Relaxed structures from a DFT study of the gas-phase addition MoO2Br2 + HI → MoO(OH)Br2I

They can include metastable forms and fragments. Learned potentials proposed many of the starting structures.

A free molecule (2 Br, 1 H, 1 I, 1 Mo and 2 O atoms, singlet), relaxed in ωB97X-D3(BJ):
7
pbc="F F F"
Mo 0.064 -0.297 -0.284
Br 0.25 0.679 -2.498
Br -2.142 -1.096 -0.816
I 1.272 2.016 0.384
O -0.223 -0.282 1.536
H -0.38 0.478 2.114
O 1.159 -1.499 -0.437
